Relaxed structures from a DFT study of an O vacancy holding one H in amorphous Ga-Zn oxide (Ga:Zn = 1:1)

They can include metastable forms and reference structures, such as a clean host or a free molecule. Learned potentials proposed many of the starting structures, and made any amorphous part.

A periodic cell (Ga36HO89Zn36, charge -1), relaxed in HSE06:
162
Lattice="12.6629 0 0 0 12.6629 0 0 0 12.6629" pbc="T T T"
Zn 4.123 6.536 0.005
Ga 1.285 5.182 0.1
O 12.037 12.048 0.054
O 0.947 6.985 0.202
Ga 0.576 10.672 0.338
O 9.266 0.821 0.415
O 6.555 1.555 0.399
Ga 3.601 9.928 0.411
Zn 7.617 12.462 0.354
Zn 2.351 0.493 0.493
O 2.311 11.208 0.505
O 3.562 2 0.571
Ga 10.869 0.395 1.138
Ga 12.327 7.913 1.123
O 11.898 1.938 1.236
O 8.005 3.716 1.279
O 0.43 4.154 1.414
O 8.845 6.357 1.374
Ga 6.972 6.38 1.474
Ga 7.733 9.51 1.523
Ga 9.543 4.589 1.595
O 0.439 9.488 1.729
O 7.087 11.198 1.697
O 4.207 6.523 2.005
O 6.557 8.155 1.988
O 3.752 9.359 2.115
O 1.425 0.599 2.219
Zn 6.845 2.544 2.216
Ga 3.808 2.24 2.374
O 11.582 6.883 2.386
Ga 0.655 2.341 2.454
O 5.133 3.451 2.486
O 9.329 9.2 2.487
O 10.456 12.206 2.712
Ga 4.886 8.087 2.784
O 4.29 0.497 2.903
O 10.544 4.235 3.032
Zn 12.287 5.164 3.011
Zn 9.817 7.315 3.013
O 2.336 3.038 3.068
Ga 4.649 5.104 3.122
O 6.481 5.606 3.083
Zn 1.933 9.412 3.054
Zn 6.037 12.152 3.127
O 7.253 1.115 3.527
Ga 10.132 10.524 3.482
Ga 2.611 12.609 3.476
Zn 9.046 0.384 3.853
O 12.585 2.553 4.16
O 2.524 10.898 4.159
O 8.928 6.366 4.377
O 1.364 8.1 4.353
Ga 7.57 5.218 4.533
O 4.906 8.098 4.58
O 11.51 10.031 4.575
O 5.959 10.889 4.554
O 8.871 11.242 4.64
Zn 10.091 3.323 4.688
O 8.062 3.471 4.697
O 3.722 5.244 4.674
O 0.659 5.256 4.795
Zn 1.636 3.443 4.862
O 2.238 0.736 5.087
Zn 2.332 6.561 5.095
Ga 6.959 2.059 5.184
Ga 12.467 8.557 5.15
Zn 12.149 1.125 5.25
O 10.114 1.353 5.297
Zn 4.327 10.21 5.314
O 5.265 2.574 5.445
O 11.211 7.242 5.359
Ga 7.465 10.486 5.546
O 7.757 8.642 5.729
Ga 6.184 7.629 5.811
Zn 1.723 11.643 5.826
Zn 9.291 7.422 5.949
Zn 3.801 1.422 5.96
Ga 11.99 5.686 5.998
O 6.609 5.829 5.981
Zn 4.452 4.246 6.19
O 10.782 4.325 6.247
O 12.584 12.341 6.33
O 7.556 0.838 6.448
Zn 11.386 10.788 6.446
O 2.673 3.14 6.479
Ga 9.365 0.594 6.851
O 4.533 12.599 6.946
O 2.601 7.106 6.975
O 12.499 9.17 6.952
Zn 3.61 8.779 7.117
H 1.937 10.972 7.24
O 7.124 10.946 7.295
O 9.939 11.586 7.351
O 5.527 8.012 7.478
O 9.348 6.553 7.744
Ga 6.241 12.554 7.682
O 8.309 3.795 7.846
Ga 9.841 4.739 7.759
Zn 6.89 5.064 7.834
O 12.247 6.167 7.762
O 5.091 4.348 7.988
Ga 3.584 11.274 8.034
Zn 0.651 0.143 8.115
Ga 1.877 3.079 8.112
O 0.328 2.138 8.166
Ga 12.431 7.934 8.286
Zn 6.563 9.467 8.465
O 9.719 1.295 8.58
Ga 2.342 6.42 8.614
O 6.44 1.298 8.936
O 1.677 4.718 8.883
O 2.445 12.523 8.867
Zn 5.153 2.72 8.992
Zn 5.286 6.801 8.985
O 3.131 9.602 8.966
O 5.289 11.296 9.05
Zn 8.092 2.303 9.078
Zn 11.352 2.232 9.207
Zn 10.286 11.908 9.211
Ga 9.388 7.512 9.303
O 3.146 2.595 9.432
O 10.746 4.287 9.381
O 11.062 8.379 9.466
Zn 12.586 5.134 9.59
O 6.931 5.997 9.647
O 1.015 7.365 9.56
O 8.152 8.796 9.574
O 12.127 12.374 9.563
O 3.685 6.284 9.838
O 5.659 8.506 10.082
Ga 2.85 0.946 10.221
Ga 4.097 9.261 10.448
Zn 3.408 4.416 10.493
O 8.244 3.461 10.845
O 10.133 10.79 10.762
Ga 5.571 11.874 10.751
Ga 9.685 4.627 10.894
O 9.399 6.442 10.86
O 5.202 3.451 10.983
Ga 11.35 9.472 10.981
Zn 8.325 10.198 10.968
O 4.474 0.654 11.07
Zn 6.622 4.736 11.067
Zn 7.011 7.601 11.077
Ga 12.444 0.411 11.187
O 11.492 1.989 11.167
O 7.296 11.794 11.224
Zn 1.459 8.055 11.298
O 0.226 4.456 11.424
O 0.462 9.771 11.38
O 1.522 0.912 11.462
O 4.647 10.564 11.717
O 3.317 8.376 11.975
Ga 5.045 2.058 12.175
O 3.016 5.022 12.298
O 8.035 8.852 12.441
Zn 8.38 2.416 12.5
Ga 11.94 3.238 12.515
O 6.208 6.216 12.454
O 11.072 8.456 12.525
O 10.366 4.266 12.591
Zn 9.47 7.475 12.552

A periodic cell (Ga36HO89Zn36, charge +1), relaxed in r2SCAN:
162
Lattice="12.6629 0 0 0 12.6629 0 0 0 12.6629" pbc="T T T"
Zn 4.147 6.53 0.03
O 12.015 12.054 0.036
Ga 1.282 5.148 0.203
O 0.836 6.945 0.323
O 6.516 1.588 0.39
Ga 3.616 9.963 0.387
Ga 0.57 10.702 0.358
Zn 7.614 12.507 0.38
Zn 2.307 0.525 0.477
O 9.237 0.915 0.487
O 3.515 2.033 0.563
O 2.308 11.226 0.552
Ga 10.875 0.438 1.117
O 11.938 1.98 1.203
Ga 12.269 7.969 1.191
O 7.938 3.82 1.258
O 8.891 6.361 1.406
Ga 6.988 6.291 1.484
Ga 7.66 9.543 1.486
O 0.484 4.246 1.61
Ga 9.552 4.549 1.595
O 7.026 11.232 1.693
O 0.407 9.535 1.773
O 4.239 6.506 2.034
O 6.608 8.109 2.025
O 3.827 9.363 2.073
O 1.415 0.638 2.233
Zn 6.856 2.562 2.206
Ga 3.832 2.267 2.365
O 9.276 9.26 2.432
Ga 0.676 2.412 2.471
O 5.156 3.489 2.451
O 10.503 12.242 2.699
O 11.63 7.214 2.78
Ga 4.919 8.072 2.772
O 4.322 0.537 2.923
Zn 2.011 9.4 2.939
O 10.566 4.288 3.045
Zn 9.589 7.413 2.983
O 2.38 3.027 3.144
Zn 12.283 5.206 3.094
Ga 4.691 5.102 3.177
O 6.53 5.636 3.169
Zn 6.072 12.221 3.15
Ga 10.101 10.572 3.43
O 7.314 1.169 3.522
Ga 2.625 12.646 3.465
Zn 9.122 0.465 3.844
O 2.632 10.873 4.028
O 12.602 2.527 4.211
O 1.407 8.079 4.206
Ga 12.264 8.227 4.325
O 9.055 6.403 4.462
O 11.464 9.892 4.478
Ga 7.664 5.261 4.609
O 4.851 8.267 4.594
O 5.977 10.962 4.604
O 8.885 11.304 4.616
Zn 10.27 3.268 4.715
O 3.753 5.31 4.721
O 8.185 3.516 4.752
O 0.643 5.324 4.846
Zn 1.626 3.506 4.883
Zn 4.285 10.221 5.022
Zn 2.332 6.598 5.087
O 2.301 0.612 5.165
Zn 12.425 0.967 5.241
Ga 7.033 2.126 5.187
O 10.3 1.301 5.287
O 5.32 2.623 5.424
Ga 7.511 10.537 5.557
O 11.355 7.428 5.708
O 7.765 8.681 5.722
Ga 6.165 7.711 5.814
Zn 3.859 1.452 5.913
Zn 2.045 11.402 5.881
O 6.629 5.925 6.012
Zn 9.338 7.506 6.016
Ga 12.029 5.744 6.121
Zn 4.463 4.264 6.203
O 10.829 4.361 6.272
Zn 11.503 10.648 6.306
O 0.211 12.075 6.274
O 7.652 0.873 6.422
O 2.689 3.149 6.453
Ga 9.471 0.557 6.798
O 4.643 0.005 6.944
O 2.488 7.182 6.977
Zn 3.393 8.889 7.13
O 10.11 11.545 7.242
O 7.218 11 7.315
O 5.351 8.241 7.383
O 0.013 9.396 7.489
Ga 6.362 12.634 7.65
Ga 9.851 4.746 7.771
Zn 6.885 5.073 7.842
O 9.353 6.563 7.763
O 8.312 3.811 7.854
O 12.268 6.109 7.909
Zn 0.608 0.162 8.049
O 5.095 4.348 7.99
H 0.653 9.918 7.998
Ga 3.731 11.369 8.049
O 0.311 2.128 8.096
Ga 1.889 3.06 8.086
O 9.743 1.237 8.545
Ga 12.38 7.847 8.471
Zn 6.553 9.562 8.49
Ga 2.323 6.425 8.621
O 2.423 12.49 8.727
O 1.724 4.687 8.931
Zn 5.282 6.902 8.87
O 3.08 9.707 8.936
O 6.478 1.316 8.954
Zn 5.158 2.71 8.982
O 5.353 11.307 9.043
Zn 11.326 2.232 9.138
Zn 8.136 2.29 9.053
Zn 10.336 11.779 9.126
Ga 9.286 7.485 9.342
O 3.153 2.535 9.376
O 10.746 4.262 9.412
O 12.182 12.232 9.499
O 6.903 6.082 9.6
O 10.99 8.29 9.598
O 8.114 8.84 9.561
Zn 12.618 5.042 9.674
O 1.037 7.319 9.68
O 3.724 6.328 9.776
O 5.61 8.542 10.031
Ga 2.83 0.892 10.148
Ga 4.022 9.241 10.427
Zn 3.395 4.458 10.459
O 8.187 3.47 10.818
O 10.137 10.798 10.762
Ga 5.583 11.897 10.761
Ga 9.639 4.615 10.893
O 9.306 6.417 10.898
Zn 8.314 10.237 10.95
O 4.452 0.66 11.037
O 5.157 3.487 10.957
Zn 6.579 4.777 10.99
Ga 12.427 0.325 11.111
O 11.454 1.897 11.081
Zn 6.917 7.651 11.097
Ga 11.31 9.448 11.053
O 7.305 11.829 11.252
O 1.512 0.825 11.398
Zn 1.431 7.989 11.426
O 0.433 9.718 11.445
O 0.269 4.363 11.501
O 4.612 10.575 11.659
O 3.294 8.373 11.989
Ga 4.998 2.085 12.151
O 2.98 5.094 12.262
Ga 11.881 3.138 12.408
O 7.969 8.879 12.41
Zn 8.301 2.455 12.477
O 6.207 6.221 12.454
Zn 9.379 7.487 12.532
O 10.355 4.222 12.578
O 10.99 8.457 12.625

A periodic cell (Ga36HO89Zn36, charge +1), relaxed in HSE06:
162
Lattice="12.6629 0 0 0 12.6629 0 0 0 12.6629" pbc="T T T"
Zn 4.144 6.527 0.042
O 12.025 12.056 0.035
Ga 1.275 5.15 0.208
O 0.833 6.945 0.325
O 6.52 1.584 0.379
Ga 3.609 9.956 0.384
Ga 0.571 10.7 0.355
Zn 7.614 12.503 0.367
Zn 2.322 0.518 0.467
O 9.252 0.89 0.459
O 2.305 11.217 0.544
O 3.533 2.026 0.55
Ga 10.879 0.433 1.113
O 11.938 1.976 1.204
Ga 12.274 7.972 1.19
O 7.968 3.78 1.266
O 8.879 6.352 1.405
Ga 6.979 6.322 1.489
Ga 7.667 9.544 1.49
O 0.482 4.24 1.607
Ga 9.552 4.547 1.597
O 7.038 11.23 1.689
O 0.408 9.536 1.767
O 4.254 6.514 2.041
O 6.604 8.123 2.034
O 3.818 9.351 2.063
O 1.433 0.643 2.22
Zn 6.842 2.561 2.198
Ga 3.829 2.269 2.349
O 9.276 9.261 2.435
Ga 0.681 2.404 2.466
O 5.147 3.49 2.453
O 10.5 12.238 2.693
O 11.635 7.218 2.774
Ga 4.916 8.082 2.78
O 4.323 0.542 2.903
Zn 2.007 9.405 2.947
Zn 9.601 7.404 2.973
O 2.381 3.028 3.127
O 10.558 4.301 3.051
Zn 12.286 5.193 3.098
Zn 6.077 12.224 3.143
Ga 4.692 5.102 3.175
O 6.531 5.628 3.154
Ga 10.103 10.57 3.428
O 7.319 1.177 3.525
Ga 2.635 12.653 3.455
Zn 9.12 0.454 3.848
O 2.642 10.883 4.02
O 12.617 2.518 4.199
O 1.399 8.078 4.205
Ga 12.26 8.225 4.322
O 9.033 6.42 4.457
O 11.462 9.889 4.475
Ga 7.651 5.276 4.604
O 4.865 8.286 4.596
O 5.99 10.981 4.609
O 8.892 11.297 4.616
Zn 10.226 3.302 4.73
O 3.761 5.317 4.716
O 8.165 3.532 4.764
Zn 1.627 3.485 4.876
O 0.637 5.318 4.854
Zn 4.296 10.246 5.025
O 2.318 0.619 5.146
Zn 2.318 6.588 5.092
Zn 12.368 0.975 5.235
Ga 7.032 2.126 5.184
O 10.285 1.316 5.291
O 5.323 2.616 5.421
Ga 7.514 10.546 5.563
O 11.347 7.422 5.692
O 7.759 8.694 5.739
Ga 6.165 7.724 5.82
Zn 3.867 1.444 5.916
Zn 2.03 11.427 5.857
O 6.635 5.944 6.01
Zn 9.327 7.5 6.02
Ga 12.027 5.751 6.122
Zn 4.456 4.25 6.196
O 10.825 4.377 6.281
Zn 11.506 10.655 6.304
O 0.203 12.091 6.266
O 7.657 0.881 6.42
O 2.683 3.146 6.456
Ga 9.468 0.562 6.803
O 4.651 0.005 6.956
O 2.479 7.166 6.985
Zn 3.393 8.861 7.154
O 10.113 11.557 7.242
O 7.219 11.01 7.316
O 5.353 8.236 7.391
O 0.003 9.395 7.502
Ga 6.367 12.64 7.648
Ga 9.858 4.758 7.783
Zn 6.89 5.069 7.835
O 9.36 6.57 7.774
O 8.327 3.823 7.868
O 12.268 6.12 7.904
O 5.106 4.343 7.977
H 0.654 9.909 7.997
Ga 3.737 11.365 8.048
Zn 0.61 0.163 8.051
O 0.315 2.126 8.101
Ga 1.888 3.057 8.086
O 9.748 1.242 8.544
Ga 12.375 7.847 8.48
Zn 6.551 9.558 8.486
Ga 2.304 6.408 8.621
O 2.431 12.489 8.717
O 6.484 1.321 8.943
O 1.705 4.678 8.926
Zn 5.271 6.898 8.886
O 3.083 9.71 8.942
Zn 5.154 2.713 8.982
O 5.351 11.294 9.045
Zn 11.333 2.231 9.147
Zn 8.142 2.295 9.053
Zn 10.343 11.793 9.13
Ga 9.287 7.487 9.349
O 3.148 2.534 9.375
O 10.748 4.27 9.421
O 12.184 12.246 9.507
O 6.892 6.076 9.602
O 10.989 8.284 9.607
O 8.107 8.831 9.569
Zn 12.615 5.047 9.684
O 1.027 7.309 9.682
O 3.707 6.309 9.763
O 5.6 8.537 10.04
Ga 2.837 0.888 10.137
Ga 4.024 9.253 10.428
Zn 3.395 4.454 10.471
O 8.198 3.472 10.827
O 10.137 10.783 10.751
Ga 5.579 11.886 10.757
Ga 9.643 4.615 10.9
O 9.299 6.413 10.897
O 4.46 0.657 11.02
O 5.159 3.484 10.958
Zn 6.586 4.773 10.997
Zn 8.318 10.226 10.96
Ga 12.439 0.331 11.116
O 11.477 1.904 11.088
Zn 6.916 7.646 11.09
Ga 11.306 9.442 11.059
O 7.294 11.811 11.251
O 1.527 0.809 11.388
Zn 1.429 7.988 11.426
O 0.265 4.369 11.513
O 0.423 9.711 11.452
O 4.604 10.577 11.663
O 3.291 8.38 11.98
Ga 5.007 2.074 12.137
O 2.972 5.098 12.27
Ga 11.884 3.142 12.419
O 7.971 8.869 12.42
Zn 8.314 2.444 12.482
O 6.208 6.223 12.464
Zn 9.381 7.479 12.534
O 10.361 4.228 12.582
O 10.993 8.447 12.626

A periodic cell (Ga36HO89Zn36, charge +1), relaxed in r2SCAN:
162
Lattice="12.6629 0 0 0 12.6629 0 0 0 12.6629" pbc="T T T"
Ga 1.281 5.161 0.105
O 12.014 12.038 0.062
O 0.936 6.965 0.224
O 6.518 1.556 0.378
Ga 3.586 9.926 0.4
Ga 0.567 10.672 0.356
Zn 7.586 12.459 0.382
Zn 2.318 0.491 0.468
O 9.215 0.85 0.474
O 2.307 11.21 0.545
O 3.538 1.978 0.596
Ga 10.845 0.396 1.14
Ga 12.32 7.915 1.136
O 11.884 1.939 1.227
O 7.943 3.764 1.275
O 0.438 4.148 1.443
Ga 7.002 6.284 1.433
O 8.871 6.342 1.355
Ga 7.71 9.485 1.479
Ga 9.541 4.557 1.591
O 7.024 11.165 1.707
O 0.442 9.488 1.754
O 6.555 8.091 1.9
O 4.137 6.462 1.994
O 3.771 9.355 2.109
O 1.403 0.602 2.218
Zn 6.851 2.506 2.203
Ga 3.808 2.208 2.399
Ga 0.639 2.358 2.447
O 11.585 6.917 2.435
O 5.142 3.414 2.519
O 9.3 9.191 2.461
Ga 4.878 8.011 2.638
O 10.456 12.202 2.723
O 4.289 0.477 3.005
O 10.55 4.226 3.031
Zn 12.277 5.185 2.994
Zn 9.791 7.315 2.989
Zn 1.967 9.402 3.03
O 2.34 3.009 3.123
Ga 4.647 5.064 3.126
O 6.466 5.623 3.092
Zn 6.027 12.098 3.15
O 7.226 1.077 3.536
Ga 10.11 10.511 3.46
Ga 2.56 12.629 3.493
Zn 9.052 0.399 3.844
O 12.555 2.485 4.18
O 2.57 10.892 4.162
O 8.902 6.404 4.376
O 1.4 8.116 4.353
H 5.478 9.293 4.436
Ga 7.591 5.196 4.518
O 5.173 8.303 4.464
O 11.463 10.008 4.592
O 5.887 10.738 4.62
O 8.816 11.24 4.595
Zn 10.176 3.256 4.673
O 8.101 3.451 4.678
O 3.791 5.368 4.702
O 0.656 5.234 4.786
Zn 1.563 3.406 4.881
Zn 2.265 6.517 5.074
Ga 12.476 8.548 5.119
O 2.213 0.652 5.178
Ga 6.957 2.075 5.178
Zn 12.233 0.999 5.256
O 10.186 1.297 5.3
O 11.242 7.228 5.391
O 5.271 2.614 5.497
Ga 7.518 10.481 5.604
Zn 4.214 10.9 5.586
O 7.809 8.646 5.822
Zn 1.713 11.47 5.843
Zn 3.777 1.48 5.934
Ga 6.27 7.606 5.862
Ga 12.001 5.659 6.018
O 6.605 5.814 5.985
Zn 9.348 7.411 5.952
Zn 4.442 4.304 6.193
O 10.789 4.3 6.244
O 7.572 0.828 6.423
O 0.018 12.177 6.366
O 2.66 3.171 6.454
Zn 11.341 10.708 6.478
Ga 9.384 0.611 6.85
O 4.611 12.553 6.781
O 2.543 7.151 6.947
O 12.591 9.189 6.934
Zn 3.467 8.834 7.124
O 7.102 10.955 7.316
O 9.926 11.578 7.336
O 5.383 8.142 7.373
Ga 9.826 4.717 7.745
O 9.356 6.537 7.735
Ga 6.282 12.608 7.671
O 8.294 3.763 7.813
Zn 6.878 5.021 7.844
O 12.295 6.148 7.779
O 5.035 4.413 8.006
Zn 0.568 0.2 8.12
O 0.282 2.164 8.125
Ga 1.857 3.087 8.091
Ga 3.643 11.255 8.126
Ga 12.452 7.939 8.274
Zn 6.59 9.484 8.486
O 9.708 1.28 8.594
Ga 2.336 6.446 8.607
O 2.411 12.489 8.703
O 6.416 1.34 8.911
O 1.736 4.715 8.936
Zn 5.284 6.825 8.892
Zn 5.122 2.749 8.967
O 3.116 9.602 8.981
O 5.289 11.381 9.037
Zn 8.086 2.308 9.096
Zn 11.319 2.268 9.209
Zn 10.252 11.892 9.21
Ga 9.409 7.519 9.284
O 3.132 2.521 9.353
O 10.736 4.284 9.378
O 11.072 8.409 9.435
O 8.167 8.808 9.541
O 12.116 12.302 9.547
Zn 12.593 5.131 9.598
O 6.906 6.014 9.605
O 1.02 7.378 9.572
O 3.698 6.373 9.824
O 5.678 8.517 10.017
Ga 2.823 0.883 10.142
Zn 3.374 4.448 10.435
Ga 4.075 9.151 10.462
O 8.207 3.469 10.828
O 9.38 6.452 10.846
O 10.127 10.804 10.777
Ga 5.551 11.862 10.786
O 5.145 3.453 10.945
Ga 9.66 4.636 10.887
Zn 6.577 4.732 11.02
Zn 7.017 7.587 11.047
Ga 11.36 9.487 10.975
Zn 8.322 10.204 10.956
O 4.427 0.634 11.053
O 11.47 1.951 11.145
Ga 12.409 0.363 11.17
O 7.284 11.793 11.239
Zn 1.431 8.034 11.328
O 1.514 0.824 11.398
O 0.217 4.431 11.422
O 0.479 9.777 11.386
O 4.622 10.519 11.679
O 3.309 8.331 12.001
Ga 4.994 2.061 12.153
O 3.004 4.996 12.258
O 6.191 6.184 12.42
O 8.026 8.843 12.397
Zn 8.335 2.43 12.488
Ga 11.916 3.208 12.487
Zn 9.476 7.481 12.54
O 11.077 8.461 12.519
O 10.34 4.23 12.577
Zn 4.128 6.486 12.629

A periodic cell (Ga36HO89Zn36, charge +1), relaxed in HSE06:
162
Lattice="12.6629 0 0 0 12.6629 0 0 0 12.6629" pbc="T T T"
Ga 1.274 5.162 0.107
O 12.02 12.039 0.063
O 0.933 6.963 0.222
O 9.229 0.833 0.45
O 6.522 1.554 0.372
Ga 3.575 9.919 0.394
Ga 0.561 10.666 0.352
Zn 7.591 12.458 0.367
Zn 2.33 0.482 0.463
O 2.3 11.198 0.536
O 3.555 1.965 0.587
Ga 10.848 0.393 1.138
Ga 12.319 7.911 1.133
O 11.889 1.931 1.23
O 7.966 3.735 1.285
O 0.438 4.141 1.439
Ga 6.998 6.303 1.437
O 8.863 6.333 1.357
Ga 7.717 9.487 1.481
Ga 9.541 4.555 1.594
O 0.439 9.483 1.745
O 7.037 11.166 1.7
O 6.556 8.101 1.907
O 4.153 6.468 2.001
O 3.762 9.341 2.096
O 1.421 0.604 2.212
Zn 6.837 2.507 2.199
Ga 3.806 2.209 2.386
Ga 0.644 2.347 2.448
O 11.584 6.91 2.424
O 5.132 3.418 2.516
O 9.301 9.196 2.463
Ga 4.88 8.021 2.64
O 10.452 12.198 2.718
O 4.292 0.48 2.99
O 10.543 4.226 3.037
Zn 12.272 5.178 2.993
Zn 9.793 7.313 2.984
Zn 1.957 9.403 3.034
O 2.342 3.004 3.109
Ga 4.651 5.066 3.127
O 6.468 5.617 3.082
Zn 6.04 12.104 3.14
O 7.234 1.085 3.541
Ga 10.113 10.512 3.459
Ga 2.571 12.63 3.487
Zn 9.056 0.392 3.856
O 2.572 10.898 4.149
O 12.575 2.472 4.176
O 8.894 6.414 4.374
O 1.39 8.122 4.363
H 5.494 9.299 4.433
Ga 7.584 5.212 4.518
O 5.188 8.318 4.46
O 11.461 10.004 4.59
O 5.906 10.744 4.611
O 8.823 11.233 4.597
Zn 10.145 3.28 4.69
O 8.085 3.468 4.692
O 3.79 5.367 4.695
O 0.649 5.232 4.793
Zn 1.568 3.405 4.871
Zn 2.256 6.513 5.078
Ga 12.468 8.546 5.128
O 2.236 0.643 5.168
Ga 6.959 2.077 5.178
Zn 12.211 1.002 5.257
O 10.178 1.307 5.307
O 11.239 7.227 5.394
O 5.275 2.609 5.486
Ga 7.523 10.485 5.606
Zn 4.235 10.926 5.563
O 7.804 8.653 5.835
Zn 1.727 11.476 5.84
Zn 3.784 1.478 5.934
Ga 6.266 7.622 5.87
Ga 11.997 5.662 6.021
O 6.611 5.836 5.983
Zn 9.34 7.403 5.959
Zn 4.435 4.288 6.187
O 10.785 4.31 6.254
O 7.578 0.837 6.424
O 0.032 12.184 6.363
O 2.654 3.163 6.456
Zn 11.353 10.719 6.471
O 4.62 12.556 6.787
Ga 9.383 0.613 6.856
O 12.574 9.179 6.941
O 2.535 7.139 6.952
Zn 3.443 8.825 7.144
O 7.105 10.964 7.313
O 9.937 11.589 7.335
O 5.373 8.151 7.374
O 9.362 6.538 7.744
Ga 6.286 12.613 7.669
O 8.302 3.776 7.827
Ga 9.832 4.722 7.757
Zn 6.879 5.022 7.839
O 12.293 6.149 7.777
O 5.046 4.402 7.992
Zn 0.571 0.201 8.125
O 0.287 2.164 8.13
Ga 1.856 3.084 8.091
Ga 3.644 11.264 8.126
Ga 12.439 7.933 8.277
Zn 6.586 9.483 8.48
O 9.71 1.284 8.592
Ga 2.316 6.434 8.604
O 2.419 12.499 8.703
O 6.421 1.345 8.9
O 1.719 4.708 8.929
Zn 5.271 6.833 8.899
Zn 5.12 2.751 8.973
O 3.116 9.618 8.986
O 5.288 11.378 9.033
Zn 8.091 2.312 9.095
Zn 11.324 2.259 9.219
Zn 10.262 11.898 9.211
Ga 9.4 7.514 9.292
O 3.127 2.525 9.357
O 10.734 4.284 9.386
O 11.065 8.392 9.444
O 8.157 8.799 9.545
Zn 12.588 5.126 9.605
O 6.89 6.016 9.602
O 1.013 7.379 9.565
O 12.115 12.327 9.557
O 3.682 6.358 9.807
O 5.666 8.521 10.021
Ga 2.828 0.887 10.141
Zn 3.372 4.449 10.441
Ga 4.073 9.167 10.461
O 8.213 3.471 10.836
O 9.368 6.442 10.847
O 10.128 10.786 10.763
Ga 5.547 11.855 10.78
O 5.148 3.453 10.95
Ga 9.664 4.631 10.894
O 4.436 0.635 11.039
Zn 6.582 4.734 11.022
Zn 7.006 7.588 11.042
Ga 11.353 9.473 10.977
Zn 8.326 10.193 10.962
Ga 12.42 0.371 11.181
O 11.492 1.958 11.156
O 7.273 11.776 11.237
Zn 1.426 8.032 11.324
O 1.526 0.814 11.396
O 0.208 4.438 11.433
O 0.464 9.768 11.39
O 4.61 10.527 11.681
O 3.306 8.337 11.989
Ga 5.004 2.054 12.144
O 2.994 5.002 12.261
O 6.192 6.187 12.429
O 8.026 8.836 12.405
Zn 8.346 2.423 12.495
Ga 11.919 3.212 12.501
Zn 9.473 7.471 12.539
O 11.075 8.448 12.518
O 10.343 4.23 12.583
Zn 4.124 6.482 12.641
